Relaxed structures: I4/mmm SrO2(001) on P4mm BaTiO3(100)

5 cells of SrO2(001) on 4 of BaTiO3(100), with [2-10] along [010]; the film is strained by +2.3% and +0.7% in the plane and −0.5% along its normal. The learned potential PET-MAD placed the film on the substrate, for up to three pairs of terminations. DFT then relaxed up to 6 Å on each side of the interface, with the rest of the substrate held and the rest of the film rigid, and the same atoms of each slab alone.

The interface (20 Ba, 120 O, 30 Sr and 20 Ti atoms), relaxed in r2SCAN+rVV10:
190
Lattice="7.9523 0 0 0 8.0758 0 0 0 51.2" pbc="T T F"
O 1.981 1.968 6.546
O 5.957 1.968 6.546
O 1.981 6.006 6.546
O 5.957 6.006 6.546
Ba 0.01 0.02 6.591
Ba 3.986 0.02 6.591
Ba 0.01 4.058 6.591
Ba 3.986 4.058 6.591
Ti 2.004 2.074 8.439
Ti 5.98 2.074 8.439
O 1.986 3.969 8.449
O 5.962 3.969 8.449
Ti 2.004 6.112 8.439
Ti 5.98 6.112 8.439
O 1.986 8.007 8.449
O 5.962 8.007 8.449
O 3.968 1.98 8.457
O 7.944 1.98 8.457
O 3.968 6.018 8.457
O 7.944 6.018 8.457
Ba 0.004 0.014 10.497
Ba 3.98 0.014 10.497
O 1.986 1.972 10.486
O 5.962 1.972 10.486
Ba 0.004 4.052 10.497
Ba 3.98 4.052 10.497
O 1.986 6.01 10.486
O 5.962 6.01 10.486
O 0 1.974 12.457
O 3.976 1.974 12.457
Ti 1.988 2.087 12.457
Ti 5.964 2.087 12.457
O 1.988 3.953 12.457
O 5.964 3.953 12.457
O 0 6.012 12.457
O 3.976 6.012 12.457
Ti 1.988 6.125 12.457
Ti 5.964 6.125 12.457
O 1.988 7.991 12.457
O 5.964 7.991 12.457
Ba 0 0.013 14.445
Ba 3.976 0.013 14.445
O 1.988 1.974 14.445
O 5.964 1.974 14.445
Ba 0 4.051 14.445
Ba 3.976 4.051 14.445
O 1.988 6.012 14.445
O 5.964 6.012 14.445
O 0 1.974 16.433
O 3.976 1.974 16.433
Ti 1.988 2.087 16.433
Ti 5.964 2.087 16.433
O 1.988 3.953 16.433
O 5.964 3.953 16.433
O 0 6.012 16.433
O 3.976 6.012 16.433
Ti 1.988 6.125 16.433
Ti 5.964 6.125 16.433
O 1.988 7.991 16.433
O 5.964 7.991 16.433
Ba 0 0.013 18.421
Ba 3.976 0.013 18.421
O 1.988 1.974 18.421
O 5.964 1.974 18.421
Ba 0 4.051 18.421
Ba 3.976 4.051 18.421
O 1.988 6.012 18.421
O 5.964 6.012 18.421
O 0.054 1.965 20.417
O 4.024 1.963 20.419
Ti 1.935 2.1 20.38
Ti 5.905 2.078 20.419
O 2.006 3.945 20.414
O 5.974 3.923 20.404
O 0.023 6.016 20.4
O 3.994 6.015 20.407
Ti 5.914 6.136 20.422
Ti 1.936 6.159 20.381
O 2.001 8 20.39
O 5.977 7.978 20.423
O 6.021 1.931 22.429
O 2.046 1.991 22.398
Ba 7.905 4.042 22.401
Ba 4.003 4.065 22.432
O 5.928 5.942 22.391
O 1.937 6.09 22.366
Ba 3.982 0.006 22.474
Ba 7.949 0.028 22.491
Ti 2.038 2.249 24.249
O 1.959 4.055 24.231
Ti 2.003 6.183 24.234
O 3.817 5.982 24.333
O 5.963 7.872 24.338
Ti 5.905 1.987 24.409
O 7.837 5.888 24.378
Ti 5.976 6.077 24.378
O 1.962 7.992 24.431
O 4.052 1.97 24.46
O 6.064 3.77 24.467
O 0.257 2.004 24.554
O 6.344 1.351 26.312
Sr 7.893 4.008 26.341
O 5.491 5.672 26.287
O 2.351 3.243 26.551
O 0.818 6.326 26.688
O 3.639 0.037 26.904
Sr 1.343 0.746 26.919
O 5.712 4.782 27.44
Sr 3.235 5.736 27.421
O 7.047 1.894 27.505
Sr 4.471 2.309 27.479
Sr 6.503 7.343 27.577
O 2.093 2.896 27.987
O 1.033 6.724 28.115
O 4.235 7.952 28.253
O 1.501 0.807 29.896
O 4.765 2.508 29.908
O 7.844 4.056 29.893
O 3.214 5.504 29.911
O 6.384 7.291 29.927
Sr 2.274 3.207 30.572
Sr 0.779 6.437 30.621
Sr 3.892 0.014 30.669
Sr 7.127 1.655 30.688
Sr 5.552 4.85 30.735
O 1.538 0.816 31.392
O 4.719 2.431 31.392
O 7.9 4.046 31.392
O 3.128 5.661 31.392
O 6.309 7.277 31.392
O 3.924 0.008 33.197
O 7.105 1.623 33.197
O 2.333 3.239 33.197
O 5.514 4.854 33.197
O 0.743 6.469 33.197
Sr 1.538 0.816 33.945
Sr 4.719 2.432 33.945
Sr 7.9 4.047 33.945
Sr 3.129 5.662 33.945
Sr 6.31 7.277 33.945
O 3.924 0.008 34.694
O 7.105 1.623 34.694
O 2.333 3.239 34.694
O 5.514 4.854 34.694
O 0.743 6.469 34.694
O 1.538 0.816 36.499
O 4.719 2.431 36.499
O 7.9 4.046 36.499
O 3.128 5.661 36.499
O 6.309 7.276 36.499
Sr 3.924 0.009 37.248
Sr 7.105 1.624 37.248
Sr 2.334 3.239 37.248
Sr 5.515 4.854 37.248
Sr 0.743 6.469 37.248
O 1.538 0.816 37.997
O 4.719 2.431 37.997
O 7.9 4.046 37.997
O 3.128 5.661 37.997
O 6.309 7.277 37.997
O 3.924 0.008 39.802
O 7.105 1.623 39.802
O 2.333 3.239 39.802
O 5.514 4.854 39.802
O 0.743 6.469 39.802
Sr 1.528 0.815 40.542
Sr 4.709 2.43 40.542
Sr 7.89 4.045 40.542
Sr 3.118 5.66 40.542
Sr 6.299 7.275 40.542
O 3.909 0.008 41.291
O 7.09 1.623 41.291
O 2.318 3.239 41.291
O 5.499 4.854 41.291
O 0.728 6.469 41.291
O 1.533 0.811 43.106
O 4.714 2.426 43.106
O 7.895 4.042 43.106
O 3.124 5.657 43.106
O 6.305 7.272 43.106
Sr 7.096 1.613 43.817
Sr 2.325 3.228 43.817
Sr 5.506 4.843 43.817
Sr 0.735 6.459 43.817
Sr 3.915 8.074 43.817
O 1.527 0.802 44.613
O 4.708 2.417 44.613
O 7.888 4.032 44.613
O 3.117 5.647 44.613
O 6.298 7.263 44.613

The strained slab of I4/mmm SrO2(001) alone (60 O and 30 Sr atoms), relaxed in r2SCAN+rVV10:
90
Lattice="7.9523 0 0 0 8.0758 0 0 0 32" pbc="T T F"
O 3.92 0.025 7.001
O 7.1 1.64 7
O 2.329 3.255 7.001
O 5.51 4.87 7
O 0.739 6.486 7
Sr 1.535 0.834 7.8
Sr 4.716 2.449 7.8
Sr 7.897 4.064 7.8
Sr 3.126 5.679 7.8
Sr 6.307 7.295 7.8
O 3.921 0.028 8.501
O 7.102 1.644 8.501
O 2.331 3.259 8.501
O 5.512 4.874 8.501
O 0.74 6.489 8.501
O 1.531 0.846 10.312
O 4.712 2.461 10.311
O 7.893 4.076 10.311
O 3.122 5.691 10.312
O 6.303 7.306 10.312
Sr 3.921 0.03 11.048
Sr 7.102 1.645 11.048
Sr 2.331 3.26 11.047
Sr 5.512 4.875 11.048
Sr 0.74 6.491 11.048
O 1.54 0.832 11.795
O 4.721 2.447 11.795
O 7.902 4.062 11.795
O 3.13 5.678 11.795
O 6.311 7.293 11.795
O 3.926 0.024 13.6
O 7.106 1.64 13.6
O 2.335 3.255 13.6
O 5.516 4.87 13.6
O 0.745 6.485 13.6
Sr 1.54 0.833 14.349
Sr 4.721 2.448 14.349
Sr 7.902 4.063 14.349
Sr 3.131 5.678 14.349
Sr 6.312 7.293 14.349
O 3.925 0.024 15.098
O 7.106 1.64 15.098
O 2.335 3.255 15.098
O 5.516 4.87 15.098
O 0.745 6.485 15.098
O 1.54 0.832 16.902
O 4.721 2.447 16.902
O 7.902 4.062 16.902
O 3.13 5.678 16.902
O 6.311 7.293 16.902
Sr 3.926 0.025 17.651
Sr 7.107 1.64 17.651
Sr 2.336 3.255 17.651
Sr 5.516 4.87 17.651
Sr 0.745 6.486 17.651
O 1.54 0.832 18.4
O 4.721 2.447 18.4
O 7.902 4.062 18.4
O 3.13 5.678 18.4
O 6.311 7.293 18.4
O 3.926 0.024 20.205
O 7.106 1.64 20.205
O 2.335 3.255 20.205
O 5.516 4.87 20.205
O 0.745 6.485 20.205
Sr 1.53 0.831 20.945
Sr 4.71 2.446 20.945
Sr 7.892 4.061 20.945
Sr 3.12 5.676 20.945
Sr 6.301 7.292 20.945
O 3.911 0.025 21.694
O 7.092 1.64 21.694
O 2.32 3.255 21.694
O 5.501 4.87 21.694
O 0.73 6.485 21.694
O 1.535 0.828 23.509
O 4.716 2.443 23.509
O 7.897 4.058 23.509
O 3.126 5.673 23.509
O 6.307 7.288 23.509
Sr 3.917 0.014 24.22
Sr 7.098 1.629 24.22
Sr 2.327 3.245 24.22
Sr 5.508 4.86 24.22
Sr 0.736 6.475 24.22
O 1.529 0.818 25.016
O 4.71 2.433 25.016
O 7.89 4.049 25.016
O 3.119 5.664 25.016
O 6.3 7.279 25.016

The interface (20 Ba, 120 O, 30 Sr and 20 Ti atoms), relaxed in r2SCAN+rVV10:
190
Lattice="7.9523 0 0 0 8.0758 0 0 0 51.84" pbc="T T F"
O 0.096 1.929 6.612
O 4.073 1.929 6.612
O 2.035 3.887 6.634
O 6.011 3.887 6.634
O 0.096 5.967 6.612
O 4.073 5.967 6.612
O 2.035 7.925 6.634
O 6.011 7.925 6.634
Ti 1.912 2.096 6.745
Ti 5.888 2.096 6.745
Ti 1.912 6.134 6.745
Ti 5.888 6.134 6.745
Ba 3.957 0.009 8.545
Ba 7.934 0.009 8.545
Ba 3.957 4.047 8.545
Ba 7.934 4.047 8.545
O 2.011 1.966 8.625
O 5.987 1.966 8.625
O 2.011 6.004 8.625
O 5.987 6.004 8.625
O 0.048 1.962 10.612
O 4.024 1.962 10.612
Ti 1.919 2.101 10.63
Ti 5.895 2.101 10.63
O 2.007 3.935 10.615
O 5.984 3.935 10.615
O 0.048 6 10.612
O 4.024 6 10.612
Ti 1.919 6.139 10.63
Ti 5.895 6.139 10.63
O 2.007 7.973 10.615
O 5.984 7.973 10.615
Ba 0 0.013 12.598
Ba 3.976 0.013 12.598
O 1.988 1.974 12.598
O 5.964 1.974 12.598
Ba 0 4.051 12.598
Ba 3.976 4.051 12.598
O 1.988 6.012 12.598
O 5.964 6.012 12.598
O 0 1.974 14.586
O 3.976 1.974 14.586
Ti 1.988 2.087 14.586
Ti 5.964 2.087 14.586
O 1.988 3.953 14.586
O 5.964 3.953 14.586
O 0 6.012 14.586
O 3.976 6.012 14.586
Ti 1.988 6.125 14.586
Ti 5.964 6.125 14.586
O 1.988 7.991 14.586
O 5.964 7.991 14.586
Ba 0 0.013 16.574
Ba 3.976 0.013 16.574
O 1.988 1.974 16.574
O 5.964 1.974 16.574
Ba 0 4.051 16.574
Ba 3.976 4.051 16.574
O 1.988 6.012 16.574
O 5.964 6.012 16.574
O 0 1.974 18.562
O 3.976 1.974 18.562
Ti 1.988 2.087 18.562
Ti 5.964 2.087 18.562
O 1.988 3.953 18.562
O 5.964 3.953 18.562
O 0 6.012 18.562
O 3.976 6.012 18.562
Ti 1.988 6.125 18.562
Ti 5.964 6.125 18.562
O 1.988 7.991 18.562
O 5.964 7.991 18.562
O 5.969 1.971 20.529
Ba 3.987 4.061 20.53
Ba 7.94 4.061 20.531
O 1.987 6.009 20.528
O 5.963 6.009 20.512
Ba 3.988 8.071 20.529
Ba 7.94 8.072 20.53
O 1.991 1.98 20.594
Ti 1.978 2.061 22.535
O 5.968 3.962 22.544
O 0.005 6.027 22.536
O 3.967 6.022 22.537
O 5.965 8.016 22.545
O 0.034 1.98 22.593
O 3.965 1.978 22.588
Ti 5.95 2.065 22.592
O 1.991 3.945 22.592
Ti 1.99 6.115 22.591
Ti 5.967 6.11 22.589
O 1.989 8.032 22.591
Ba 3.998 0.05 24.446
Ba 7.93 4.004 24.438
Ba 3.936 4.071 24.439
O 5.96 6.007 24.431
Ba 0.037 8.064 24.446
O 5.976 1.972 24.453
O 1.979 6.006 24.453
O 2.005 1.978 24.713
O 4.479 1.076 27.085
O 7.572 2.869 27.077
O 2.932 4.419 27.089
O 1.192 7.593 27.081
O 6.036 6.012 27.198
Sr 2.041 1.976 27.318
Sr 6.804 0.37 28.021
Sr 5.264 3.576 28.008
Sr 0.486 5.238 28
Sr 3.644 6.799 28.005
O 4.392 1.159 28.578
O 7.688 2.796 28.57
O 2.878 4.395 28.584
O 1.247 7.672 28.578
O 6.049 6.016 28.706
O 6.808 0.39 30.45
O 2.059 1.974 30.43
O 5.264 3.557 30.449
O 0.492 5.23 30.448
O 3.631 6.794 30.448
Sr 4.414 1.172 31.169
Sr 7.66 2.779 31.168
Sr 2.852 4.364 31.167
Sr 6.038 6.011 31.207
Sr 1.274 7.661 31.167
O 6.836 0.361 31.927
O 2.064 1.976 31.927
O 5.245 3.591 31.927
O 0.474 5.206 31.927
O 3.655 6.822 31.927
O 4.45 1.169 33.732
O 7.631 2.784 33.732
O 2.86 4.399 33.732
O 6.041 6.014 33.732
O 1.269 7.629 33.732
Sr 6.836 0.361 34.481
Sr 2.065 1.977 34.481
Sr 5.246 3.592 34.481
Sr 0.475 5.207 34.481
Sr 3.655 6.822 34.481
O 4.45 1.169 35.23
O 7.631 2.784 35.23
O 2.86 4.399 35.23
O 6.041 6.014 35.23
O 1.269 7.629 35.23
O 6.836 0.361 37.035
O 2.065 1.976 37.035
O 5.245 3.591 37.035
O 0.474 5.206 37.035
O 3.655 6.822 37.035
Sr 4.451 1.169 37.784
Sr 7.632 2.784 37.784
Sr 2.86 4.399 37.784
Sr 6.041 6.015 37.784
Sr 1.27 7.63 37.784
O 6.836 0.361 38.533
O 2.064 1.976 38.533
O 5.245 3.591 38.533
O 0.474 5.206 38.533
O 3.655 6.822 38.533
O 4.45 1.169 40.338
O 7.631 2.784 40.338
O 2.86 4.399 40.338
O 6.041 6.014 40.338
O 1.269 7.629 40.338
Sr 6.826 0.36 41.078
Sr 2.054 1.975 41.078
Sr 5.235 3.59 41.078
Sr 0.464 5.205 41.078
Sr 3.645 6.821 41.078
O 4.435 1.169 41.827
O 7.616 2.784 41.827
O 2.845 4.399 41.827
O 6.026 6.014 41.827
O 1.254 7.629 41.827
O 6.831 0.356 43.642
O 2.06 1.972 43.642
O 5.241 3.587 43.642
O 0.469 5.202 43.642
O 3.65 6.817 43.642
Sr 4.442 1.158 44.352
Sr 7.623 2.773 44.352
Sr 2.852 4.389 44.352
Sr 6.033 6.004 44.352
Sr 1.261 7.619 44.352
O 6.825 0.347 45.149
O 2.053 1.962 45.149
O 5.234 3.578 45.149
O 0.463 5.193 45.149
O 3.644 6.808 45.149
